Relaxed surfaces of Ta3Ga2N (P4132)

Miller indices refer to the conventional cell with roughly a = 7.0 Å. A slab's termination, or an adsorbate's site, needn't be the most stable one. Unless it was free, the lattice is the bulk crystal's, which may come from another functional.

A (110) slab with Ga18Ta6 beyond the crystal's formula (Ga46N14Ta48), relaxed in r2SCAN:
108
Lattice="6.9799 0 0 0 19.7422 0 0 0 27.2389" pbc="T T F"
Ga 6.352 7.126 7.783
Ga 0.039 18.02 8.028
Ga 1.107 2.427 8.129
Ga 0.557 4.799 8.096
Ga 1.172 12.587 8.254
Ga 0.571 14.93 8.252
Ga 0.906 8.769 8.852
Ta 3.17 4.475 9.132
Ga 3.873 7.362 9.052
Ta 5.54 2.704 9.173
Ga 4.925 9.969 9.216
Ta 5.538 12.768 9.247
Ga 4.829 19.667 9.228
Ta 3.164 14.503 9.255
Ga 3.905 17.252 9.26
Ga 2.99 1.712 9.668
Ga 5.7 5.482 9.826
Ga 3.02 11.713 9.773
Ga 5.696 15.512 9.873
N 0.873 18.483 9.962
Ta 1.471 6.46 10.218
Ta 0.347 0.778 10.28
Ta 0.315 10.865 10.315
Ta 1.416 16.462 10.384
Ta 0.872 3.652 10.749
Ta 0.861 13.633 10.884
Ta 6.116 8.234 11.037
Ta 2.64 9.078 10.978
N 2.659 4.87 11.121
Ta 2.643 18.941 11.138
N 6.115 2.405 11.173
Ta 6.108 18.048 11.207
N 6.07 12.401 11.265
N 2.626 14.835 11.267
Ta 4.375 3.651 11.611
Ta 4.344 13.603 11.731
Ta 3.825 6.555 11.909
Ta 4.952 0.807 12.015
Ta 4.922 10.716 12.016
Ta 3.79 16.458 12.095
Ga 2.277 1.759 12.289
Ga 6.501 5.609 12.295
N 4.364 8.63 12.265
Ga 2.259 11.667 12.356
Ga 6.457 15.506 12.449
N 4.381 18.509 12.438
Ga 1.275 7.42 12.894
Ga 0.472 9.882 12.967
Ga 0.489 0.027 13.066
Ga 1.269 17.278 13.114
Ta 6.649 2.855 13.235
Ta 2.083 4.54 13.181
Ta 6.629 12.763 13.334
Ta 2.082 14.417 13.345
Ta 5.572 7.793 13.894
Ta 3.139 9.447 13.905
Ta 3.159 19.355 14.004
Ga 4.759 4.932 14.124
Ta 5.573 17.67 14.058
Ga 3.979 2.441 14.173
Ga 3.962 12.328 14.272
Ga 4.765 14.79 14.345
N 0.891 3.701 14.801
Ga 2.967 6.704 14.79
Ga 5.767 0.709 14.95
Ga 5.749 10.543 14.883
Ga 3.011 16.601 14.944
N 0.874 13.58 14.974
Ta 0.3 5.752 15.143
Ta 1.462 1.661 15.224
Ta 1.432 11.494 15.223
Ta 0.335 15.655 15.329
Ta 0.854 8.607 15.508
Ta 0.885 18.559 15.628
Ta 2.618 4.162 16.032
N 6.116 7.375 15.972
N 2.58 9.809 15.974
N 2.625 0.062 16.066
Ta 6.133 3.269 16.101
N 6.149 17.34 16.118
Ta 2.626 13.976 16.202
Ta 6.13 13.132 16.261
Ta 4.35 8.577 16.355
Ta 4.362 18.558 16.489
Ta 4.906 5.748 16.855
Ta 3.805 11.345 16.923
Ta 3.837 1.69 16.959
Ta 4.961 15.75 17.021
N 4.363 3.727 17.276
Ga 2.206 6.698 17.366
Ga 2.21 16.728 17.413
Ga 6.51 10.498 17.466
Ga 6.48 0.756 17.571
Ga 1.339 2.543 18.011
Ga 0.415 4.958 17.979
Ta 6.654 7.707 17.983
Ta 2.048 9.442 17.992
Ga 1.435 12.241 18.022
Ta 6.66 17.735 18.107
Ta 2.05 19.506 18.066
Ga 0.383 14.848 18.186
Ga 4.396 13.441 18.387
Ga 4.061 7.28 18.986
Ga 4.662 9.623 18.984
Ga 4.597 0.04 19.11
Ga 4.047 17.411 19.143
Ga 3.529 4.19 19.211
Ga 2.862 15.084 19.456

A (110) slab with Ga20Ta6 beyond the crystal's formula (Ga48N14Ta48), relaxed in r2SCAN:
110
Lattice="9.8711 0 0 0 13.9599 0 0 0 27.2389" pbc="T T F"
Ga 6.57 4.86 7.564
Ga 7.249 0.537 7.739
Ga 8.918 5.841 8.066
Ga 4.847 6.625 8.132
Ga 4.957 13.412 8.15
Ga 2.571 5.731 8.194
Ga 2.614 12.823 8.21
Ga 8.825 13.005 8.916
Ga 7.513 2.987 9.143
Ta 4.561 3.828 9.128
Ta 2.864 1.469 9.21
Ga 0.109 2.026 9.209
Ta 2.907 8.406 9.162
Ga 0.051 9.122 9.185
Ga 7.48 10.196 9.166
Ta 4.634 10.793 9.183
Ga 1.846 10.929 9.741
Ga 1.812 3.959 9.813
Ga 5.724 8.285 9.823
Ga 5.612 1.302 9.865
N 8.663 6.106 10.092
Ta 0.852 6.643 10.213
Ta 6.657 5.598 10.34
Ta 6.549 12.519 10.335
Ta 1.033 13.642 10.363
Ta 3.775 6.136 10.796
Ta 3.78 13.088 10.81
Ta 8.319 0.844 11.112
Ta 9.159 4.266 11.111
N 5.013 4.367 11.142
Ta 8.261 7.94 11.091
Ta 9.131 11.379 11.105
N 2.596 0.923 11.233
N 2.479 7.847 11.159
N 4.956 11.298 11.191
Ta 3.755 9.559 11.637
Ta 3.781 2.673 11.67
Ta 0.928 2.058 12.035
Ta 6.642 3.178 11.969
Ta 0.883 9.033 11.998
Ta 6.63 10.165 12
Ga 1.845 4.755 12.344
Ga 1.857 11.681 12.333
Ga 5.711 0.501 12.354
N 8.701 2.574 12.379
Ga 5.692 7.492 12.358
N 8.706 9.649 12.369
Ga 7.463 5.682 13.041
Ga 0.078 6.516 13.037
Ga 7.483 12.698 13.017
Ga 0.088 13.472 13.02
Ta 2.952 0.33 13.283
Ta 4.605 4.912 13.257
Ta 2.92 7.329 13.258
Ta 4.622 11.866 13.252
Ta 7.855 1.396 13.981
Ta 9.54 3.813 13.982
Ta 7.888 8.395 13.956
Ta 9.558 10.819 13.987
Ga 5.014 2.209 14.202
Ga 2.528 3.043 14.198
Ga 5.023 9.213 14.219
Ga 2.548 9.987 14.222
Ga 0.757 1.233 14.881
Ga 6.78 3.97 14.895
N 3.765 6.151 14.86
Ga 0.776 8.224 14.885
Ga 6.792 11.003 14.906
N 3.771 13.036 14.869
Ta 5.863 6.667 15.203
Ta 1.695 12.519 15.239
Ta 5.819 13.652 15.241
Ta 1.707 5.547 15.27
Ta 8.717 6.052 15.569
Ta 8.691 13.126 15.602
N 7.531 7.802 16.005
N 0.021 11.387 16.048
Ta 3.325 0.785 16.148
N 7.415 0.878 16.08
N 0.077 4.358 16.096
Ta 4.223 4.459 16.128
Ta 3.383 7.88 16.127
Ta 4.195 11.306 16.134
Ta 8.711 2.589 16.443
Ta 8.716 9.597 16.429
Ta 1.721 3.127 16.899
Ta 5.969 9.043 16.876
Ta 1.613 10.166 16.904
Ta 5.787 2.082 17.026
N 3.727 2.619 17.147
Ga 0.789 0.44 17.416
Ga 6.747 4.766 17.426
Ga 0.677 7.423 17.374
Ga 6.782 11.756 17.498
Ga 5.044 6.699 18.03
Ta 7.799 7.256 18.029
Ta 7.842 0.319 18.077
Ta 9.496 4.897 18.111
Ga 2.578 5.738 18.096
Ta 9.57 11.892 18.056
Ga 2.545 12.488 18.073
Ga 4.987 13.563 18.054
Ga 3.89 9.68 18.323
Ga 7.506 2.994 19.045
Ga 7.55 9.862 19.029
Ga 9.783 2.1 19.107
Ga 0.021 9.272 19.089
Ga 3.983 2.884 19.172
Ga 2.313 8.188 19.5
Ga 1.635 3.865 19.675

A (110) slab with Ga20Ta8 beyond the crystal's formula (Ga48N14Ta50), relaxed in r2SCAN:
112
Lattice="6.9799 0 0 0 19.7422 0 0 0 27.2389" pbc="T T F"
Ga 3.558 2.007 7.419
Ga 1.979 16.673 7.496
Ga 1.881 6.615 7.652
Ga 1.029 2.016 8.055
Ga 0.493 4.521 8.064
Ga 0.447 14.716 8.099
Ga 1.116 12.395 8.211
Ta 1.964 19.148 8.498
Ga 0.84 8.58 8.796
Ta 5.491 2.867 9.063
Ta 3.156 4.571 9.13
Ga 4.612 0.02 9.16
Ga 3.758 7.407 9.21
Ga 4.821 9.877 9.179
Ta 5.448 12.691 9.169
Ta 3.065 14.422 9.159
Ga 3.845 17.233 9.237
Ga 5.695 5.621 9.734
Ga 5.632 15.473 9.741
Ga 2.933 11.626 9.781
N 0.689 18.532 9.907
Ga 2.874 1.804 9.999
Ta 0.195 10.759 10.244
Ta 1.291 16.482 10.308
Ta 0.168 0.819 10.371
Ta 1.324 6.447 10.496
Ta 0.809 3.651 10.741
Ta 0.755 13.596 10.793
N 5.967 2.457 11.129
Ta 6.001 8.21 11.085
Ta 2.475 9.036 11.108
Ta 6.002 18.056 11.11
N 2.595 4.9 11.155
N 5.982 12.348 11.189
N 2.503 14.809 11.177
Ta 2.501 18.943 11.214
Ta 4.285 3.689 11.618
Ta 4.243 13.586 11.641
Ta 4.813 0.815 12.021
Ta 3.75 6.552 11.991
Ta 4.809 10.706 12
Ta 3.681 16.429 12.008
Ga 6.363 5.598 12.34
N 4.235 8.634 12.331
Ga 2.144 11.655 12.338
Ga 6.336 15.494 12.327
Ga 2.119 1.771 12.421
N 4.272 18.491 12.4
Ga 1.15 7.417 13.029
Ga 0.355 9.887 12.997
Ga 1.153 17.233 13.051
Ga 0.378 19.699 13.069
Ta 6.566 2.83 13.21
Ta 1.959 4.574 13.222
Ta 6.518 12.726 13.265
Ta 1.965 14.385 13.259
Ta 5.455 7.825 13.98
Ta 3.028 9.484 13.974
Ta 5.449 17.636 14.017
Ta 3.076 19.38 14.029
Ga 3.867 2.511 14.17
Ga 4.643 4.977 14.188
Ga 3.845 12.323 14.242
Ga 4.64 14.793 14.209
Ga 5.609 0.697 14.818
N 0.782 3.719 14.839
Ga 2.846 6.716 14.911
Ga 5.634 10.555 14.901
N 0.745 13.576 14.908
Ga 2.873 16.612 14.899
Ta 1.323 1.653 15.218
Ta 0.191 5.781 15.231
Ta 1.319 11.504 15.239
Ta 0.26 15.658 15.248
Ta 0.753 8.624 15.598
Ta 0.795 18.521 15.621
Ta 5.991 3.267 16.025
N 2.492 9.862 16.05
N 2.477 0.011 16.11
Ta 2.512 4.154 16.129
N 5.993 7.401 16.061
Ta 5.965 13.174 16.131
N 6.085 17.31 16.084
Ta 2.511 14 16.154
Ta 4.245 8.614 16.446
Ta 4.299 18.559 16.498
Ta 4.814 15.763 16.743
Ta 3.658 1.648 16.867
Ta 4.781 5.728 16.931
Ta 3.685 11.451 16.995
Ga 6.364 0.664 17.24
N 4.179 3.678 17.332
Ga 2.142 6.737 17.498
Ga 6.423 10.584 17.458
Ga 2.205 16.589 17.505
Ga 0.355 4.977 18.002
Ga 0.268 14.803 18.029
Ga 1.122 2.448 18.079
Ta 6.555 7.788 18.08
Ta 1.958 9.519 18.069
Ga 1.331 12.333 18.06
Ta 6.646 17.639 18.109
Ta 2.001 19.343 18.176
Ga 4.33 13.63 18.443
Ta 5.454 3.062 18.74
Ga 4.606 9.815 19.028
Ga 3.937 7.494 19.14
Ga 4.519 0.452 19.184
Ga 3.983 17.689 19.175
Ga 5.371 15.595 19.587
Ga 5.469 5.537 19.743
Ga 0.068 0.461 19.82

A (110) slab with Ga4 beyond the crystal's formula (Ga20N8Ta24), relaxed in r2SCAN:
52
Lattice="6.9799 0 0 0 9.8711 0 0 0 25.879" pbc="T T F"
Ga 1.154 7.46 7.535
Ga 0.591 9.815 7.535
Ga 3.895 2.459 8.521
Ga 4.83 4.944 8.521
Ta 5.569 7.742 8.501
Ta 3.156 9.533 8.501
Ga 5.705 0.692 9.037
Ga 3.02 6.711 9.037
N 0.872 3.702 9.421
Ta 1.414 1.658 9.612
Ta 0.331 5.746 9.612
Ta 0.872 8.637 10.153
Ta 6.055 3.256 10.396
Ta 2.67 4.147 10.396
N 2.623 0.012 10.506
N 6.102 7.392 10.506
Ta 4.362 8.637 10.953
Ta 3.779 1.642 11.327
Ta 4.946 5.762 11.327
Ga 6.463 0.706 11.619
Ga 2.261 6.697 11.619
N 4.362 3.702 11.711
Ga 1.281 2.448 12.389
Ga 0.464 4.955 12.389
Ta 6.639 7.811 12.582
Ta 2.086 9.463 12.582
Ta 5.576 2.876 13.297
Ta 3.149 4.528 13.297
Ga 4.771 0.02 13.489
Ga 3.954 7.383 13.489
N 0.872 8.637 14.168
Ga 2.973 1.761 14.26
Ga 5.751 5.642 14.26
Ta 0.289 0.826 14.552
Ta 1.456 6.577 14.552
Ta 0.872 3.702 14.926
N 6.113 2.456 15.373
N 2.612 4.947 15.373
Ta 6.16 8.192 15.483
Ta 2.565 9.083 15.483
Ta 4.362 3.702 15.726
Ta 4.904 0.81 16.267
Ta 3.821 6.593 16.267
N 4.362 8.637 16.458
Ga 2.215 1.776 16.842
Ga 6.51 5.628 16.842
Ga 0.405 0.008 17.358
Ta 6.646 2.806 17.378
Ta 2.079 4.597 17.378
Ga 1.34 7.395 17.358
Ga 4.081 2.524 18.344
Ga 4.644 4.879 18.344

A (110) slab with Ga20Ta10 beyond the crystal's formula (Ga48N14Ta52), relaxed in r2SCAN:
114
Lattice="6.9799 0 0 0 19.7422 0 0 0 27.2389" pbc="T T F"
Ga 3.452 1.859 7.398
Ga 6.505 0.657 7.501
Ga 2.03 16.65 7.48
Ga 1.87 6.467 7.747
Ga 1.076 2.667 8.12
Ga 0.352 14.887 8.058
Ga 1.063 12.525 8.188
Ta 6.644 17.758 8.397
Ta 1.917 19.253 8.389
Ga 0.841 8.603 8.738
Ta 3.107 4.465 9.026
Ta 5.418 2.751 9.132
Ga 3.852 7.389 9.222
Ga 4.824 9.87 9.156
Ta 5.428 12.684 9.175
Ta 3.043 14.438 9.158
Ga 3.844 17.228 9.214
Ga 4.655 19.688 9.215
Ga 5.717 5.567 9.693
Ga 2.91 11.624 9.726
Ga 5.595 15.449 9.842
Ga 2.853 1.77 9.969
N 0.772 18.506 10.019
Ta 0.195 10.754 10.22
Ta 0.198 0.834 10.361
Ta 1.307 16.423 10.389
Ta 1.348 6.488 10.456
Ta 0.765 3.718 10.659
Ta 0.733 13.607 10.781
N 2.596 4.92 11.067
Ta 5.99 8.228 11.086
Ta 2.512 9.039 11.085
N 5.994 2.486 11.156
N 5.988 12.323 11.187
N 2.519 14.781 11.182
Ta 5.984 18.056 11.212
Ta 2.533 18.933 11.209
Ta 4.24 3.682 11.6
Ta 4.25 13.567 11.646
Ta 4.796 0.84 11.969
Ta 3.762 6.56 11.982
Ta 4.816 10.709 12.006
Ta 3.708 16.415 12.017
Ga 6.365 5.623 12.305
N 4.244 8.636 12.337
Ga 2.153 11.661 12.326
Ga 2.103 1.788 12.399
Ga 6.362 15.485 12.393
N 4.277 18.499 12.46
Ga 1.151 7.432 13
Ga 0.37 9.897 12.987
Ta 1.922 4.607 13.141
Ga 1.157 17.265 13.108
Ga 0.375 19.733 13.086
Ta 6.566 2.847 13.197
Ta 6.527 12.723 13.269
Ta 1.97 14.39 13.261
Ta 5.46 7.82 13.978
Ta 3.037 9.487 13.97
Ta 3.076 19.363 14.042
Ga 4.647 4.945 14.131
Ta 5.412 17.603 14.098
Ga 3.865 2.477 14.152
Ga 4.641 14.778 14.239
Ga 3.86 12.313 14.252
Ga 5.593 0.679 14.84
N 0.787 3.711 14.779
Ga 2.872 6.725 14.845
Ga 5.643 10.549 14.913
N 0.754 13.574 14.902
Ga 2.875 16.587 14.934
Ta 0.218 5.795 15.222
Ta 1.326 11.501 15.232
Ta 1.306 1.628 15.27
Ta 0.272 15.65 15.257
Ta 0.76 8.643 15.592
Ta 0.75 18.528 15.639
Ta 6.023 3.277 16.03
Ta 2.494 4.154 16.027
N 6.009 7.429 16.057
N 2.498 9.887 16.052
N 2.504 19.724 16.083
Ta 6.002 13.171 16.154
Ta 2.5 13.982 16.153
N 6.086 17.29 16.172
Ta 4.223 8.603 16.458
Ta 4.255 18.492 16.579
Ta 4.797 5.787 16.85
Ta 4.838 15.722 16.783
Ta 3.688 1.634 16.878
Ta 3.685 11.456 17.019
N 4.262 3.704 17.22
Ga 6.343 0.698 17.27
Ga 2.105 6.761 17.397
Ga 6.4 10.586 17.513
Ga 2.227 16.643 17.546
Ga 1.166 2.522 18.024
Ga 0.354 4.982 18.025
Ga 0.362 14.821 18.017
Ta 6.533 7.772 18.081
Ta 1.938 9.526 18.064
Ga 1.334 12.34 18.083
Ta 1.928 19.459 18.107
Ta 6.597 17.746 18.213
Ga 4.331 13.607 18.501
Ta 5.407 2.957 18.85
Ta 3.154 4.452 18.842
Ga 4.552 9.685 19.051
Ga 4.566 19.543 19.119
Ga 3.842 7.323 19.181
Ga 5.36 15.743 19.492
Ga 3.015 1.81 19.738
Ga 6.942 0.609 19.841
Ga 5.52 5.56 19.759
